Crystal record: Nb2Pt7 (C2/m)

Nb2Pt7 was modelled from Nb2Ni7 (C2/m; itself a constructed crystal) by replacing Ni by Pt.

VASP relaxed the cell in r2SCAN, with PBE PAW potentials (Nb_sv, Pt), a 450 eV cutoff, Gaussian smearing of 0.1 eV. A copy was also relaxed with PBEsol (VASP) and the machine-learned potential PET-OMat-S.

Computing times, on virtual CPUs of a shared AMD EPYC server
Method | k-points | One run
r2SCAN (VASP) | 9×9×6 | not given
r2SCAN (GPAW) | 9×9×6 | 15 min on 8 CPUs
PBEsol (VASP) | 9×9×6 | not given
OFR2 (VASP) | 9×9×6 | not given
PET-OMat-S | n/a | under 1 s on 1 CPU
One run is the wall time to compute the 9-atom cell from scratch, at fixed geometry with those k-points, plus any analysis of its bands, orbitals and charges, which differs between methods.

To within 0.02 Å, the relaxed crystal has the higher symmetry Fmmm. A machine-learned potential finds that this structure, once disturbed, distorts and gains at least 200 meV per atom. In a test of crystals so near a higher symmetry, about one in twenty had stopped over 1 meV per atom short of its minimum. The density of states is a broadened average over interpolated bands, and can be 20% or more from the value at the Fermi level itself.

Property | r2SCAN | PBEsol | PET-OMat-S
Formation energy (eV/atom) | −0.376 | −0.343 | −0.342
Volume per atom (Å³) | 16.23 | 15.89 | 16.57
Bulk modulus (GPa) | n/a | n/a | 221
Density of states at E_F (states/eV per atom) | 0.74 | 0.81 | n/a

It has no band gap in r2SCAN, and the states at the Fermi level are mainly Pt d and Nb d.

At 0 K, PET-OMat-S finds it unstable, with imaginary vibration at the zone centre (down to 87i cm⁻¹).

data_Nb2Pt7
_symmetry_space_group_name_H-M 'C2/m'
_symmetry_Int_Tables_number 12
_cell_length_a 4.969
_cell_length_b 9.32
_cell_length_c 6.78
_cell_angle_alpha 90
_cell_angle_beta 111.48
_cell_angle_gamma 90
loop_
_atom_site_label
_atom_site_fract_x
_atom_site_fract_y
_atom_site_fract_z
Pt1 0 0 0
Pt2 0.25 0.25 0
Pt3 0.185 0.1433 0.3701
Nb1 0.6284 0 0.2567